Relaxed surfaces of LiGe2AuCl6 (Pa-3)

Miller indices refer to the conventional cell with roughly a = 10.1 Å. A slab's termination, or an adsorbate's site, needn't be the most stable one. Unless it was free, the lattice is the bulk crystal's, which may come from another functional.

A (100) slab (8 Au, 48 Cl, 16 Ge and 8 Li atoms), relaxed in r2SCAN with the first 52 atoms held:
80
Lattice="10.1239 0 0 0 10.1239 0 0 0 36.3444" pbc="T T F"
Ge 8.727 3.665 11.976
Ge 6.458 8.727 11.976
Cl 3.206 4.302 12.172
Cl 1.856 9.364 12.172
Cl 9.364 1.593 12.435
Cl 5.822 6.655 12.435
Cl 4.302 1.593 13.786
Cl 0.76 6.655 13.786
Cl 8.268 4.302 14.049
Cl 6.918 9.364 14.049
Ge 3.665 3.665 14.245
Ge 1.397 8.727 14.245
Cl 1.593 3.206 14.881
Cl 3.469 8.268 14.881
Au 0 0 15.641
Li 5.062 0 15.641
Li 0 5.062 15.641
Au 5.062 5.062 15.641
Cl 6.655 1.856 16.401
Cl 8.531 6.918 16.401
Ge 8.727 1.397 17.038
Ge 6.458 6.458 17.038
Cl 3.206 0.76 17.234
Cl 1.856 5.822 17.234
Cl 9.364 3.469 17.497
Cl 5.822 8.531 17.497
Cl 4.302 3.469 18.847
Cl 0.76 8.531 18.847
Cl 8.268 0.76 19.111
Cl 6.918 5.822 19.111
Ge 3.665 1.397 19.307
Ge 1.397 6.458 19.307
Cl 1.593 1.856 19.943
Cl 3.469 6.918 19.943
Li 0 0 20.703
Au 5.062 0 20.703
Au 0 5.062 20.703
Li 5.062 5.062 20.703
Cl 6.655 3.206 21.463
Cl 8.531 8.268 21.463
Ge 8.727 3.665 22.1
Ge 6.458 8.727 22.1
Cl 3.206 4.302 22.296
Cl 1.856 9.364 22.296
Cl 9.364 1.593 22.559
Cl 5.822 6.655 22.559
Cl 4.302 1.593 23.909
Cl 0.76 6.655 23.909
Cl 8.268 4.302 24.172
Cl 6.918 9.364 24.172
Ge 3.665 3.665 24.369
Ge 1.397 8.727 24.369
Cl 3.474 0.59 7.152
Cl 1.588 5.652 7.152
Cl 4.306 3.434 8.741
Cl 0.755 8.496 8.741
Ge 3.66 1.339 9.155
Ge 1.402 6.401 9.155
Cl 1.526 1.806 9.692
Cl 3.536 6.868 9.692
Li 4.886 5.006 10.613
Li 0.176 10.068 10.613
Au 4.987 0.016 10.677
Au 0.075 5.078 10.677
Cl 6.694 3.246 11.21
Cl 8.492 8.308 11.21
Cl 1.632 3.246 25.134
Cl 3.43 8.308 25.134
Au 10.049 0.016 25.668
Li 9.948 5.006 25.731
Au 5.137 5.078 25.668
Li 5.238 10.068 25.731
Cl 6.588 1.806 26.653
Cl 8.598 6.868 26.653
Ge 8.722 1.339 27.189
Ge 6.464 6.401 27.189
Cl 9.368 3.434 27.603
Cl 5.817 8.496 27.603
Cl 8.535 0.59 29.192
Cl 6.65 5.652 29.192

A (100) slab (8 Au, 48 Cl, 16 Ge and 8 Li atoms), relaxed in r2SCAN with the first 48 atoms held:
80
Lattice="10.1239 0 0 0 10.1239 0 0 0 34.4678" pbc="T T F"
Cl 1.593 1.856 11.412
Cl 3.469 6.918 11.412
Li 0 0 12.172
Au 5.062 0 12.172
Au 0 5.062 12.172
Li 5.062 5.062 12.172
Cl 6.655 3.206 12.932
Cl 8.531 8.268 12.932
Ge 8.727 3.665 13.568
Ge 6.458 8.727 13.568
Cl 3.206 4.302 13.765
Cl 1.856 9.364 13.765
Cl 9.364 1.593 14.028
Cl 5.822 6.655 14.028
Cl 4.302 1.593 15.378
Cl 0.76 6.655 15.378
Cl 8.268 4.302 15.641
Cl 6.918 9.364 15.641
Ge 3.665 3.665 15.837
Ge 1.397 8.727 15.837
Cl 1.593 3.206 16.474
Cl 3.469 8.268 16.474
Au 0 0 17.234
Li 5.062 0 17.234
Li 0 5.062 17.234
Au 5.062 5.062 17.234
Cl 6.655 1.856 17.994
Cl 8.531 6.918 17.994
Ge 8.727 1.397 18.63
Ge 6.458 6.458 18.63
Cl 3.206 0.76 18.827
Cl 1.856 5.822 18.827
Cl 9.364 3.469 19.09
Cl 5.822 8.531 19.09
Cl 4.302 3.469 20.44
Cl 0.76 8.531 20.44
Cl 8.268 0.76 20.703
Cl 6.918 5.822 20.703
Ge 3.665 1.397 20.899
Ge 1.397 6.458 20.899
Cl 1.593 1.856 21.536
Cl 3.469 6.918 21.536
Li 0 0 22.296
Au 5.062 0 22.296
Au 0 5.062 22.296
Li 5.062 5.062 22.296
Cl 6.655 3.206 23.056
Cl 8.531 8.268 23.056
Cl 8.392 6.082 7.365
Cl 5.124 7.385 7.548
Cl 6.574 1.378 7.745
Cl 9.932 1.954 7.719
Au 8.565 8.362 7.939
Li 5.251 9.582 8.179
Ge 6.236 5.447 8.275
Ge 8.529 0.504 8.434
Cl 1.74 5.735 8.727
Cl 3.238 0.555 8.759
Cl 4.308 3.406 10.272
Cl 6.749 6.133 10.405
Cl 0.755 8.513 10.358
Cl 8.328 1.033 10.58
Ge 3.645 1.366 10.798
Ge 1.405 6.406 10.752
Ge 8.707 3.696 23.67
Ge 6.467 8.78 23.716
Cl 3.266 4.029 23.888
Cl 5.817 6.673 24.109
Cl 1.687 9.053 24.063
Cl 9.37 1.656 24.195
Cl 8.3 4.507 25.708
Cl 6.802 9.451 25.741
Ge 3.467 4.558 26.034
Ge 1.174 9.738 26.193
Li 0.189 5.604 26.289
Au 3.503 6.824 26.529
Cl 4.87 3.108 26.749
Cl 1.512 3.684 26.723
Cl 0.062 7.801 26.92
Cl 3.33 9.104 27.102

A (111) slab (8 Au, 48 Cl, 16 Ge and 8 Li atoms), relaxed in r2SCAN with the first 30 atoms held:
80
Lattice="14.3174 0 0 7.1587 12.3992 0 0 0 27.0916" pbc="T T F"
Ge 9.134 1.14 11.43
Ge 3.579 3.919 11.43
Ge 8.763 7.34 11.43
Cl 5.495 2.958 11.994
Cl 9.008 3.28 11.994
Cl 6.973 6.162 11.994
Ge 0 0 13.042
Cl 15.092 6.501 12.955
Cl 12.402 8.478 12.955
Cl 15.458 9.819 12.955
Cl 10.149 0.409 13.259
Cl 2.438 3.405 13.259
Cl 8.888 8.585 13.259
Li 7.159 4.133 13.546
Li 14.317 4.133 13.546
Li 10.738 10.333 13.546
Li 17.897 10.333 13.546
Cl 11.879 4.861 13.833
Cl 18.485 7.857 13.833
Cl 12.588 12.08 13.833
Ge 14.317 8.266 14.05
Cl 13.543 1.765 14.137
Cl 20.335 10.846 14.137
Cl 9.074 12.188 14.137
Cl 7.345 2.105 15.098
Cl 5.309 4.986 15.098
Cl 8.822 5.308 15.098
Ge 5.554 0.926 15.662
Ge 10.738 4.347 15.662
Ge 5.184 7.126 15.662
Cl 8.126 10.603 7.007
Li 13.127 2.252 7.124
Cl 12.428 0.045 7.253
Cl 1.012 1.605 7.269
Cl 12.093 4.176 7.883
Cl 19.174 8.758 8.029
Cl 11.497 12.116 8.025
Ge 7.287 12.152 8.223
Cl 14.479 6.158 9.237
Cl 16.104 9.403 9.236
Cl 12.496 9.161 9.305
Ge 18.06 8.458 9.847
Ge 12.66 5.043 9.883
Ge 12.316 11.344 9.858
Cl 10.757 1.225 10.006
Cl 2.847 2.468 10.011
Cl 7.903 8.684 9.988
Li 14.401 8.279 10.352
Au 7.234 12.246 10.634
Au 7.108 0.008 10.783
Au 3.645 6.24 10.784
Au 10.768 6.175 10.829
Cl 13.658 3.378 10.904
Cl 18.78 10.14 11.113
Cl 10.493 11.15 11.121
Cl 14.929 4.742 15.947
Cl 10.982 9.24 16.201
Au 3.517 2.049 16.314
Au 11.044 2.054 16.265
Au 7.116 8.405 16.274
Cl 16.988 10.724 16.331
Au 14.574 8.141 16.48
Cl 17.876 7.04 17.078
Cl 13.452 11.837 17.117
Ge 15.898 3.155 17.229
Cl 11.573 5.672 17.2
Ge 8.977 9.549 17.274
Ge 18.328 12.304 17.315
Cl 14.115 2.022 17.776
Cl 9.212 11.607 17.843
Cl 19.955 11.05 17.939
Li 11.524 7.847 18.139
Li 15.484 11.331 18.14
Ge 14.735 8.129 18.904
Cl 16.265 4.274 19.038
Cl 10.019 0.066 19.232
Cl 9.566 8.527 19.183
Cl 14.352 10.142 19.807
Cl 13.022 7.095 19.859
Cl 16.401 7.552 20.111

A (110) slab (8 Au, 48 Cl, 16 Ge and 8 Li atoms), relaxed in r2SCAN with the first 52 atoms held:
80
Lattice="10.1239 0 0 0 14.3174 0 0 0 32.4888" pbc="T T F"
Cl 1.856 5.495 11.464
Cl 1.593 9.008 11.65
Cl 4.302 10.924 12.016
Ge 1.397 3.579 12.48
Cl 1.856 13.729 12.539
Cl 3.469 2.805 12.605
Cl 8.531 0.775 12.725
Cl 6.918 4.168 12.791
Ge 6.458 0 12.85
Cl 9.364 6.973 13.314
Cl 6.655 8.888 13.68
Cl 6.918 12.402 13.866
Cl 4.302 6.018 14.269
Au 0 3.579 14.455
Li 5.062 3.579 14.455
Ge 8.727 8.763 14.455
Au 0 10.738 14.455
Li 5.062 10.738 14.455
Ge 1.397 12.713 14.455
Cl 5.822 1.141 14.641
Cl 3.206 9.074 15.043
Cl 3.469 12.588 15.229
Cl 0.76 0.186 15.596
Cl 3.206 2.991 16.118
Ge 3.665 7.159 16.059
Cl 1.593 6.384 16.184
Cl 6.655 4.354 16.304
Ge 8.727 3.579 16.43
Cl 8.268 7.747 16.37
Cl 5.822 10.552 16.893
Cl 8.531 12.468 17.259
Cl 8.268 1.664 17.445
Cl 0.76 9.597 17.848
Li 0 0 18.034
Au 5.062 0 18.034
Ge 3.665 1.975 18.034
Li 0 7.159 18.034
Au 5.062 7.159 18.034
Ge 6.458 12.342 18.034
Cl 9.364 4.72 18.22
Cl 1.856 12.654 18.623
Cl 1.593 1.85 18.809
Cl 4.302 3.765 19.175
Ge 1.397 10.738 19.638
Cl 1.856 6.57 19.698
Cl 3.469 9.963 19.764
Cl 8.531 7.933 19.884
Cl 6.918 11.327 19.95
Ge 6.458 7.159 20.009
Cl 9.364 14.131 20.472
Cl 6.655 1.73 20.839
Cl 6.918 5.243 21.025
Cl 4.313 13.146 7.343
Cl 3.202 1.958 8.015
Cl 3.364 9.954 8.91
Ge 3.585 0.055 8.96
Cl 1.455 13.579 9.132
Cl 5.968 3.585 9.594
Cl 8.559 5.664 10.11
Cl 0.703 2.52 10.666
Ge 6.48 5.233 10.874
Ge 3.695 9.12 10.859
Au 4.948 0.025 10.956
Li 0.252 0.212 10.966
Au 5.057 7.156 11.038
Li 0.134 7.09 11.149
Li 5.196 3.648 21.34
Au 10.119 3.582 21.451
Li 5.314 10.526 21.523
Au 10.01 10.713 21.533
Ge 8.757 1.618 21.63
Ge 1.418 5.505 21.614
Cl 5.765 8.218 21.823
Cl 3.497 5.074 22.378
Cl 0.907 7.154 22.895
Cl 6.517 11.476 23.357
Ge 8.647 10.683 23.529
Cl 8.426 0.784 23.579
Cl 8.264 8.78 24.474
Cl 9.375 11.909 25.146

A (210) slab (12 Au, 72 Cl, 24 Ge and 12 Li atoms), relaxed in r2SCAN with the first 86 atoms held:
120
Lattice="10.1239 0 0 0 22.6377 0 0 0 32.3489" pbc="T T F"
Au 0 0 11.647
Li 5.062 0 11.647
Cl 9.364 3.58 11.638
Li 0 11.319 11.647
Au 5.062 11.319 11.647
Cl 5.822 14.899 11.638
Cl 4.302 7.739 11.656
Cl 4.302 2.372 12.241
Cl 0.76 13.691 12.241
Cl 6.655 5.282 12.591
Cl 8.531 16.6 12.591
Cl 1.856 10.234 13.039
Cl 3.206 21.553 13.039
Ge 8.727 4.918 13.286
Ge 6.458 16.237 13.286
Ge 6.458 10.694 13.52
Ge 8.727 22.013 13.52
Cl 6.655 0.15 13.647
Cl 8.531 11.469 13.647
Cl 3.206 5.027 13.943
Au 0 6.791 13.911
Li 5.062 6.791 13.911
Cl 6.918 8.556 13.878
Cl 1.856 16.346 13.943
Li 0 18.11 13.911
Au 5.062 18.11 13.911
Cl 8.268 19.875 13.878
Cl 1.593 2.114 14.175
Cl 3.469 13.433 14.175
Ge 3.665 2.888 14.301
Ge 1.397 14.207 14.301
Ge 1.397 8.665 14.535
Ge 3.665 19.984 14.535
Cl 8.268 3.348 14.782
Cl 6.918 14.667 14.782
Cl 3.469 8.301 15.231
Cl 1.593 19.62 15.231
Cl 5.822 11.211 15.58
Cl 9.364 22.529 15.58
Li 0 2.264 16.174
Au 5.062 2.264 16.174
Cl 5.822 5.844 16.165
Cl 0.76 10.003 16.184
Au 0 13.583 16.174
Li 5.062 13.583 16.174
Cl 9.364 17.163 16.165
Cl 4.302 21.322 16.184
Cl 0.76 4.636 16.769
Cl 4.302 15.955 16.769
Cl 8.531 7.545 17.118
Cl 6.655 18.864 17.118
Cl 1.856 1.179 17.567
Cl 3.206 12.498 17.567
Ge 6.458 7.181 17.814
Ge 8.727 18.5 17.814
Ge 6.458 1.639 18.048
Ge 8.727 12.958 18.048
Cl 8.531 2.414 18.174
Cl 6.655 13.733 18.174
Li 0 9.055 18.438
Au 5.062 9.055 18.438
Cl 8.268 10.82 18.406
Au 0 20.374 18.438
Li 5.062 20.374 18.438
Cl 6.918 22.138 18.406
Cl 1.856 7.291 18.471
Cl 3.206 18.609 18.471
Cl 3.469 4.378 18.702
Cl 1.593 15.696 18.702
Ge 1.397 5.152 18.828
Ge 3.665 16.471 18.828
Ge 3.665 10.929 19.063
Ge 1.397 22.248 19.063
Cl 6.918 5.612 19.31
Cl 8.268 16.931 19.31
Cl 1.593 10.565 19.758
Cl 3.469 21.884 19.758
Cl 5.822 2.155 20.107
Cl 9.364 13.474 20.107
Cl 0.76 0.948 20.711
Au 0 4.528 20.702
Li 5.062 4.528 20.702
Cl 9.364 8.108 20.693
Cl 4.302 12.266 20.711
Li 0 15.846 20.702
Au 5.062 15.846 20.702
Cl 5.854 1.591 7.056
Cl 0.677 22.415 7.832
Cl 4.312 11.215 7.852
Cl 8.568 3.212 8.207
Cl 3.611 7.656 8.352
Ge 6.495 2.599 8.841
Cl 1.99 2.573 9.299
Cl 3.166 13.978 9.438
Li 0.268 4.18 9.587
Ge 1.409 0.442 9.734
Au 5.082 4.347 9.703
Cl 3.485 22.262 9.697
Cl 1.502 11.032 9.751
Ge 3.623 11.896 9.78
Ge 3.731 6.312 10.022
Cl 6.996 0.847 10.175
Cl 1.527 6.082 10.507
Cl 6.589 9.765 21.842
Cl 1.934 15 22.174
Ge 8.793 9.534 22.326
Ge 8.685 3.951 22.569
Cl 6.564 4.814 22.598
Au 0.021 11.499 22.646
Ge 6.471 15.405 22.615
Cl 8.547 16.222 22.652
Li 5.33 11.667 22.762
Cl 8.228 1.868 22.911
Cl 7.052 13.273 23.05
Ge 1.433 13.248 23.507
Cl 8.673 8.191 23.997
Cl 3.506 12.635 24.142
Cl 9.374 4.632 24.497
Cl 5.739 16.069 24.517
Cl 0.792 14.255 25.292
